Relaxed structures from a DFT study of the gas-phase ligand exchange Ir(acac)(CO)2 + BH3 → IrH(CO)2 + BH2OC(CH3)(CHC(CH3)(O)); acac: acetylacetonate

They can include metastable forms and fragments. Learned potentials proposed many of the starting structures.

The products' complex (1 B, 7 C, 10 H, 1 Ir and 4 O atoms, singlet), relaxed in ωB97X-D3(BJ):
23
pbc="F F F"
Ir 1.225 -1.582 1.498
C 0.692 -0.245 -2.632
H 1.055 0.723 -3.001
H 0.083 -0.744 -3.4
H 1.551 -0.901 -2.417
C -0.105 -0.102 -1.379
O -0.725 -1.168 -0.996
C -0.216 1.101 -0.679
H 0.298 1.994 -1.028
C -1.116 1.172 0.386
C -1.482 2.454 1.061
H -1.192 2.389 2.12
H -0.984 3.314 0.597
H -2.574 2.583 1.02
O -1.714 0.12 0.837
C 1.236 0.131 2.281
O 1.324 1.237 2.583
C 1.781 -2.664 0.048
O 2.195 -3.134 -0.914
B -1.307 -1.245 0.376
H -0.525 -1.773 1.268
H 2.744 -1.666 1.975
H -2.245 -1.993 0.395

The reactants' complex (1 B, 7 C, 10 H, 1 Ir and 4 O atoms, singlet), relaxed in ωB97X-D3(BJ):
23
pbc="F F F"
Ir 0.715 1.049 -1.19
C 0.426 -3.115 -0.094
H -0.362 -3.358 -0.824
H 1.384 -3.446 -0.521
H 0.232 -3.65 0.844
C 0.456 -1.622 0.093
O 0.784 -0.967 -0.955
C 0.142 -1.062 1.339
H -0.129 -1.745 2.143
C 0.203 0.305 1.643
C -0.084 0.781 3.042
H 0.754 1.401 3.393
H -0.979 1.422 3.015
H -0.251 -0.049 3.741
O 0.495 1.239 0.82
C 0.927 0.842 -3.028
O 1.041 0.694 -4.152
C 0.662 2.901 -1.371
O 0.612 4.036 -1.461
B -1.601 1.094 -1.605
H -1.729 -0.097 -1.766
H -1.767 1.797 -2.572
H -1.93 1.55 -0.535

An intermediate (1 B, 7 C, 10 H, 1 Ir and 4 O atoms, singlet), relaxed in ωB97X-D3(BJ):
23
pbc="F F F"
Ir -1.714 1.173 1
C -0.762 -0.744 -2.837
H -1.351 0.07 -3.282
H -1.415 -1.63 -2.773
H 0.096 -0.987 -3.476
C -0.359 -0.358 -1.429
O -1.25 0.27 -0.808
C 0.938 -0.784 -1.011
H 1.467 -1.312 -1.804
C 1.689 -0.712 0.159
C 3.058 -1.348 0.154
H 3.305 -1.826 -0.801
H 3.806 -0.574 0.385
H 3.104 -2.092 0.964
O 1.44 -0.181 1.307
C -2.188 1.989 2.582
O -2.464 2.489 3.573
C -3.348 1.657 0.249
O -4.347 1.941 -0.238
B 0.318 0.581 1.901
H 0.601 0.879 3.028
H 0.117 1.658 1.228
H -0.737 -0.16 1.931
